Relaxed surfaces of MgCu2 (Fd-3m)

Miller indices refer to the conventional cell with roughly a = 7.0 Å. A slab's termination, or an adsorbate's site, needn't be the most stable one. Unless it was free, the lattice is the bulk crystal's, which may come from another functional.

A (111) slab (16 Cu and 8 Mg atoms), relaxed in r2SCAN with the first 8 atoms held:
24
Lattice="4.9199 0 0 -2.46 4.2608 0 0 0 28.882" pbc="T T F"
Mg -1.23 3.551 12.684
Cu 3.69 0.71 13.186
Mg 1.23 2.13 13.688
Cu 0 0 15.194
Cu 2.46 0 15.194
Cu -1.23 2.13 15.194
Mg 1.23 2.13 16.701
Cu -1.23 3.551 17.203
Cu 1.23 0.69 7.302
Cu -0.017 2.851 7.302
Cu 2.477 2.851 7.302
Mg 3.69 0.71 8.576
Cu 1.23 2.13 9.211
Mg -1.23 3.551 9.72
Cu -0.001 1.42 11.186
Cu 2.461 1.42 11.186
Cu 1.23 3.552 11.186
Mg 3.69 0.71 17.687
Cu 1.23 0.712 19.195
Cu 0.001 2.84 19.195
Cu 2.459 2.84 19.195
Mg 3.69 0.71 20.66
Cu 1.23 2.13 21.193
Mg -1.23 3.551 21.609

A (111) slab (32 Cu and 16 Mg atoms), relaxed in r2SCAN with the first 22 atoms held:
48
Lattice="4.9199 0 0 0 8.5215 0 0 0 30.3884" pbc="T T F"
Cu 1.23 0.71 11.679
Cu 3.69 4.971 11.679
Mg 3.69 2.13 12.181
Mg 1.23 6.391 12.181
Cu 0 0 13.688
Cu 2.46 0 13.688
Cu 1.23 2.13 13.688
Cu 0 4.261 13.688
Cu 2.46 4.261 13.688
Cu 3.69 6.391 13.688
Mg 3.69 2.13 15.194
Mg 1.23 6.391 15.194
Cu 1.23 3.551 15.696
Cu 3.69 7.811 15.696
Mg 1.23 0.71 16.198
Mg 3.69 4.971 16.198
Cu 3.69 0.71 17.705
Cu 0 2.841 17.705
Cu 2.46 2.841 17.705
Cu 1.23 4.971 17.705
Cu 0 7.101 17.705
Cu 2.46 7.101 17.705
Mg 1.23 0.723 7.288
Cu 3.69 1.965 7.717
Cu 1.23 6.521 7.751
Mg 1.23 3.632 8.198
Mg 3.69 7.679 8.164
Cu 3.69 3.548 9.647
Cu 0.004 1.439 9.704
Cu 2.456 1.439 9.704
Cu 0.001 5.659 9.672
Cu 2.459 5.659 9.672
Cu 1.23 7.808 9.729
Mg 1.23 3.559 11.197
Mg 3.69 7.805 11.184
Mg 1.23 0.732 19.196
Mg 3.69 4.947 19.189
Cu 3.69 2.129 19.713
Cu 1.23 6.393 19.704
Mg 3.69 7.801 20.126
Mg 1.23 3.555 20.37
Cu 3.69 3.575 21.626
Cu 2.495 5.71 21.647
Cu 4.885 5.71 21.647
Cu 0 1.366 21.662
Cu 2.46 1.366 21.662
Cu 1.23 7.818 21.725
Mg 3.69 7.804 23.012

A (100) slab (32 Cu and 16 Mg atoms), relaxed in r2SCAN:
48
Lattice="6.9578 0 0 0 6.9578 0 0 0 28.2356" pbc="T T F"
Mg 6.088 0.87 7.375
Cu 3.546 0.131 8.143
Cu 1.672 1.608 8.143
Cu 6.827 3.412 8.143
Cu 5.35 5.285 8.143
Mg 4.189 2.769 8.761
Mg 1.029 5.928 8.761
Cu 5.223 0.004 9.84
Cu 6.953 1.735 9.84
Cu 1.729 3.469 9.768
Cu 3.489 5.228 9.768
Mg 2.609 0.87 10.64
Mg 6.088 4.349 10.64
Cu 5.216 1.742 11.53
Cu 3.481 3.477 11.492
Cu 1.738 5.22 11.492
Cu 0.002 6.955 11.53
Mg 0.87 2.61 12.395
Mg 4.348 6.087 12.395
Cu 3.469 1.751 13.249
Cu 5.206 3.489 13.249
Cu 0.012 5.208 13.249
Cu 1.75 6.946 13.249
Mg 6.088 0.87 14.124
Mg 2.609 4.349 14.111
Cu 3.491 0.01 14.987
Cu 1.728 1.729 14.987
Cu 6.948 3.467 14.987
Cu 5.228 5.23 14.987
Mg 4.349 2.608 15.84
Mg 0.869 6.089 15.84
Cu 0.002 1.741 16.743
Cu 1.737 3.476 16.706
Cu 3.481 5.221 16.706
Cu 5.217 6.956 16.743
Mg 2.609 0.87 17.595
Mg 6.088 4.349 17.595
Cu 3.474 3.483 18.395
Cu 1.744 5.214 18.395
Cu 5.208 1.749 18.468
Cu 0.01 6.948 18.468
Mg 0.71 2.449 19.474
Mg 4.508 6.248 19.474
Cu 3.348 1.807 20.093
Cu 5.151 3.61 20.093
Cu 0.067 5.087 20.093
Cu 1.871 6.891 20.093
Mg 2.609 4.349 20.86

A (311) slab (40 Cu and 20 Mg atoms), relaxed in r2SCAN:
60
Lattice="4.9199 0 0 0 16.3175 0 0 0 24.8093" pbc="T T F"
Cu 3.69 3.331 7.41
Mg 1.23 7.13 8.011
Mg 3.69 15.23 7.997
Cu 3.69 5.534 8.243
Cu 2.486 1.444 8.274
Cu 4.894 1.444 8.274
Cu 0.043 9.687 8.344
Cu 2.417 9.687 8.344
Cu 1.23 13.594 8.291
Mg 1.23 4.048 8.378
Mg 3.69 12.189 8.47
Cu 3.69 7.799 9.217
Cu 1.23 15.901 9.208
Mg 3.69 3.351 10.068
Mg 1.23 11.503 10.092
Cu 1.23 1.824 10.304
Cu 0.002 5.959 10.3
Cu 2.458 5.959 10.3
Cu 3.69 10.018 10.348
Cu 2.465 14.076 10.312
Cu 4.914 14.076 10.312
Mg 3.69 0.363 10.583
Mg 1.23 8.539 10.624
Cu 1.23 4.084 11.313
Cu 3.69 12.235 11.396
Mg 3.69 7.781 12.149
Mg 1.23 15.939 12.123
Cu 0.002 2.23 12.381
Cu 2.458 2.23 12.381
Cu 1.23 6.304 12.405
Cu 0.002 10.379 12.428
Cu 2.458 10.379 12.428
Cu 3.69 14.463 12.405
Mg 3.69 4.828 12.66
Mg 1.23 12.988 12.686
Cu 3.69 0.374 13.413
Cu 1.23 8.525 13.496
Mg 1.23 4.07 14.185
Mg 3.69 12.246 14.226
Cu 3.69 2.591 14.462
Cu 0.002 6.65 14.509
Cu 2.458 6.65 14.509
Cu 1.23 10.785 14.505
Cu 2.465 14.851 14.498
Cu 4.914 14.851 14.498
Mg 1.23 1.106 14.717
Mg 3.69 9.258 14.741
Cu 3.69 4.81 15.593
Cu 1.23 13.026 15.602
Mg 3.69 0.42 16.339
Mg 1.23 8.561 16.431
Cu 0.043 2.922 16.465
Cu 2.417 2.922 16.465
Cu 2.486 11.165 16.535
Cu 4.894 11.165 16.535
Cu 1.23 15.332 16.518
Cu 3.69 7.075 16.566
Mg 1.23 5.479 16.798
Mg 3.69 13.696 16.812
Cu 3.69 9.278 17.399

A (110) slab (20 Cu and 10 Mg atoms), relaxed in r2SCAN with the first 12 atoms held:
30
Lattice="4.9199 0 0 0 6.9578 0 0 0 25.3898" pbc="T T F"
Mg 1.23 0.87 10.85
Cu 0 3.479 10.85
Cu 2.46 3.479 10.85
Mg 3.69 6.088 10.85
Cu 3.69 1.739 12.08
Cu 1.23 5.218 12.08
Cu 0 0 13.31
Cu 2.46 0 13.31
Mg 1.23 2.609 13.31
Mg 3.69 4.349 13.31
Cu 3.69 1.739 14.54
Cu 1.23 5.218 14.54
Cu 3.69 1.852 7.304
Cu 1.23 5.106 7.304
Mg 1.23 2.553 8.33
Mg 3.69 4.405 8.33
Cu 0 0 8.399
Cu 2.46 0 8.399
Cu 3.69 1.736 9.632
Cu 1.23 5.222 9.632
Mg 1.23 0.86 15.709
Cu 0 3.479 15.745
Cu 2.46 3.479 15.745
Mg 3.69 6.098 15.709
Cu 3.69 1.827 17.088
Cu 1.23 5.131 17.088
Cu 0 0 18.047
Cu 2.46 0 18.047
Mg 1.23 2.514 18.13
Mg 3.69 4.444 18.13

A (331) slab (56 Cu and 28 Mg atoms), relaxed in r2SCAN:
84
Lattice="9.8398 0 0 2.46 10.7227 0 0 0 25.4936" pbc="T T F"
Cu 3.687 2.49 7.354
Mg 3.698 7.031 7.533
Mg 8.601 7.045 7.539
Cu 2.452 4.53 8.048
Cu 4.925 4.53 8.051
Cu 7.388 4.557 8.112
Cu 9.827 4.558 8.108
Cu 3.691 9.948 8.054
Cu 8.605 9.943 8.056
Mg 1.206 2.022 8.5
Mg 6.169 2.018 8.507
Cu 11.083 6.484 8.737
Cu 6.134 6.479 8.758
Mg 3.688 0.198 8.888
Mg 8.607 0.195 8.944
Cu 8.609 2.999 9.48
Cu 7.375 8.449 9.548
Cu 2.458 8.456 9.539
Cu 4.919 8.454 9.55
Cu 9.839 8.452 9.539
Cu 3.688 3.089 9.597
Mg 3.688 5.912 10.222
Mg 8.608 5.907 10.222
Cu 3.692 10.448 10.362
Cu 8.602 10.447 10.363
Mg 1.222 4.213 10.575
Mg 6.155 4.214 10.58
Cu 11.072 7.044 11.131
Cu 2.46 1.69 11.18
Cu 4.918 1.689 11.18
Cu 7.38 1.685 11.151
Cu 9.838 1.687 11.152
Cu 6.147 7.058 11.153
Mg 6.149 9.883 11.742
Mg 11.07 9.873 11.747
Cu 8.605 3.653 11.93
Cu 3.696 3.66 11.969
Mg 3.694 8.185 12.146
Mg 8.605 8.186 12.142
Cu 1.23 0.282 12.747
Cu 6.15 0.282 12.747
Cu 2.46 5.644 12.747
Cu 7.38 5.644 12.747
Cu 9.841 5.636 12.735
Cu 4.919 5.651 12.759
Mg 1.226 3.102 13.348
Mg 6.154 3.101 13.352
Cu 11.064 7.627 13.524
Cu 6.154 7.634 13.564
Mg 3.69 1.414 13.747
Mg 8.611 1.404 13.752
Cu 8.613 4.229 14.34
Cu 2.46 9.597 14.314
Cu 4.921 9.6 14.342
Cu 7.38 9.602 14.343
Cu 9.842 9.598 14.314
Cu 3.688 4.243 14.363
Mg 3.698 7.074 14.919
Mg 8.604 7.073 14.914
Cu 1.228 0.839 15.132
Cu 6.158 0.84 15.131
Mg 6.152 5.38 15.272
Mg 11.072 5.375 15.272
Cu 7.384 2.838 15.946
Cu 9.841 2.833 15.944
Cu 11.072 8.198 15.897
Cu 2.462 2.831 15.955
Cu 4.921 2.835 15.954
Cu 6.15 8.288 16.014
Mg 3.692 0.369 16.55
Mg 8.612 0.366 16.605
Cu 8.626 4.809 16.736
Cu 3.677 4.803 16.757
Mg 3.714 9.265 16.993
Mg 8.59 9.269 16.986
Cu 1.229 1.339 17.439
Cu 6.155 1.344 17.438
Cu 4.933 6.729 17.386
Cu 7.372 6.73 17.382
Cu 2.468 6.757 17.446
Cu 9.835 6.757 17.442
Mg 6.159 4.242 17.954
Mg 1.222 4.257 17.96
Cu 11.073 8.797 18.14

A (211) slab (64 Cu and 32 Mg atoms), relaxed in r2SCAN:
96
Lattice="4.9199 0 0 0 24.1026 0 0 0 25.6821" pbc="T T F"
Cu 2.485 2.111 7.333
Cu 4.895 2.111 7.333
Mg 1.23 4.527 7.861
Cu 3.69 5.927 7.926
Mg 1.23 7.59 7.922
Mg 1.23 19.669 7.941
Cu 1.23 0.033 7.984
Mg 1.23 16.614 7.977
Cu 3.69 17.981 7.976
Cu 1.23 12.044 8.109
Cu 0.028 10.029 8.643
Cu 2.432 10.029 8.643
Cu 0.037 22.112 8.658
Cu 2.423 22.112 8.658
Mg 3.69 0.448 9.187
Cu 3.69 8.029 9.244
Mg 3.69 12.527 9.195
Cu 1.23 14.116 9.25
Cu 1.23 2.03 9.337
Mg 3.69 3.521 9.348
Mg 3.69 15.56 9.347
Cu 3.69 20.111 9.257
Cu 0.006 6.03 9.994
Cu 2.454 6.03 9.994
Cu 0.001 18.119 10.036
Cu 2.459 18.119 10.036
Cu 1.23 4.022 10.74
Mg 1.23 8.539 10.736
Cu 3.69 10.019 10.715
Mg 1.23 11.57 10.729
Cu 1.23 16.084 10.72
Cu 3.69 22.089 10.729
Mg 1.23 23.62 10.738
Mg 1.23 20.602 10.757
Cu 2.461 2.004 11.437
Cu 4.919 2.004 11.437
Cu 2.461 14.062 11.404
Cu 4.919 14.062 11.404
Mg 3.69 4.526 12.143
Cu 1.23 6.039 12.121
Mg 3.69 7.533 12.117
Cu 3.69 12.053 12.098
Cu 1.23 18.084 12.146
Mg 3.69 19.59 12.145
Cu 3.69 24.099 12.128
Mg 3.69 16.58 12.154
Cu 2.461 10.046 12.833
Cu 4.919 10.046 12.833
Cu 0.001 22.091 12.849
Cu 2.459 22.091 12.849
Mg 1.23 3.509 13.539
Mg 1.23 12.547 13.537
Cu 3.69 14.052 13.537
Mg 1.23 15.557 13.528
Mg 1.23 0.501 13.565
Cu 3.69 1.996 13.561
Cu 1.23 8.038 13.555
Cu 1.23 20.083 13.584
Cu 0.001 6.03 14.245
Cu 2.459 6.03 14.245
Cu 0.001 18.075 14.278
Cu 2.459 18.075 14.278
Cu 3.69 4.012 14.942
Mg 3.69 8.516 14.944
Mg 3.69 11.535 14.925
Mg 3.69 23.598 14.946
Cu 1.23 10.048 14.953
Cu 3.69 16.053 14.962
Mg 3.69 20.566 14.953
Cu 1.23 22.117 14.967
Cu 2.461 14.018 15.646
Cu 4.919 14.018 15.646
Cu 2.466 2.005 15.688
Cu 4.914 2.005 15.688
Mg 1.23 4.513 16.334
Cu 3.69 6.004 16.345
Mg 1.23 16.577 16.335
Cu 1.23 0.006 16.438
Cu 1.23 12.026 16.425
Cu 3.69 18.021 16.432
Mg 1.23 7.586 16.495
Mg 1.23 19.61 16.488
Cu 2.496 10.025 17.024
Cu 4.883 10.025 17.024
Cu 2.488 22.108 17.039
Cu 4.892 22.108 17.039
Cu 3.69 20.092 17.573
Cu 3.69 8.001 17.698
Mg 3.69 12.468 17.741
Cu 1.23 14.155 17.706
Mg 3.69 15.523 17.705
Mg 3.69 0.444 17.76
Cu 1.23 2.107 17.756
Mg 3.69 3.508 17.821
Cu 0.025 5.924 18.349
Cu 2.435 5.924 18.349

A (210) slab (56 Cu and 28 Mg atoms), relaxed in r2SCAN:
84
Lattice="8.5215 0 0 -2.8405 12.7032 0 0 0 25.2107" pbc="T T F"
Cu 6.459 6.501 7.332
Cu 7.691 0.279 7.403
Mg 0.018 4.729 7.684
Mg 2.925 11.079 7.691
Cu 5.646 1.277 8.089
Cu 2.808 4.606 8.093
Cu 0.041 7.57 8.088
Cu 5.703 10.895 8.067
Mg 5.595 4.082 8.281
Mg -0.056 10.4 8.362
Cu 7.736 2.299 8.706
Cu 6.4 8.584 8.706
Cu 3.554 2.263 8.782
Cu 2.056 8.605 8.768
Mg 1.435 0.452 8.933
Mg 4.248 6.789 8.998
Cu 1.298 12.682 9.393
Cu 1.394 3.204 9.476
Cu 4.266 9.511 9.495
Cu 7.065 6.374 9.561
Mg 1.451 6.082 9.937
Mg 4.285 12.422 9.947
Cu -0.725 4.139 10.309
Cu 3.552 4.162 10.292
Cu -2.12 10.451 10.291
Cu 2.135 10.506 10.259
Mg 5.663 2.242 10.68
Mg -0.002 8.57 10.721
Cu -0.004 1.911 11.03
Cu 5.68 5.085 11.093
Cu 2.855 8.269 11.076
Cu -0.005 11.431 11.051
Mg 2.81 1.571 11.402
Mg 5.663 7.929 11.457
Cu -0.71 6.037 11.847
Cu -2.13 12.386 11.799
Cu 2.114 12.405 11.779
Cu 3.558 6.048 11.851
Mg 1.42 4.127 12.211
Mg 4.254 10.466 12.215
Cu 7.098 0.631 12.586
Cu 4.261 3.811 12.605
Cu 1.423 6.991 12.624
Cu -1.42 10.163 12.605
Mg 7.101 3.495 12.999
Mg 1.427 9.859 12.996
Cu 0.71 1.585 13.363
Cu 4.963 1.574 13.359
Cu -0.71 7.939 13.412
Cu 3.567 7.92 13.432
Mg 5.711 6.051 13.809
Mg 0.019 12.396 13.753
Cu 2.842 2.537 14.117
Cu 2.826 12.056 14.135
Cu 0.004 5.711 14.18
Cu 5.686 8.894 14.16
Mg 2.859 5.38 14.531
Mg 5.683 11.756 14.489
Cu 0.725 3.483 14.902
Cu 4.969 3.46 14.918
Cu -0.721 9.874 14.92
Cu 3.546 9.819 14.952
Mg 7.07 1.54 15.274
Mg 1.396 7.903 15.264
Cu 1.456 1.248 15.65
Cu 7.127 4.417 15.735
Cu 1.415 10.814 15.716
Cu 4.383 7.643 15.818
Mg 4.274 0.833 16.213
Mg -1.435 7.17 16.278
Cu 4.968 5.359 16.428
Cu 3.625 11.72 16.443
Cu 0.786 5.323 16.505
Cu -0.719 11.741 16.505
Mg 5.737 9.925 16.849
Mg 2.926 3.54 16.93
Cu 8.481 0.052 17.123
Cu 5.714 3.016 17.118
Cu 2.876 6.345 17.122
Cu -0.022 9.43 17.144
Mg -0.018 2.893 17.527
Mg 2.756 9.246 17.519
Cu 0.831 7.343 17.808
Cu 2.062 1.121 17.878
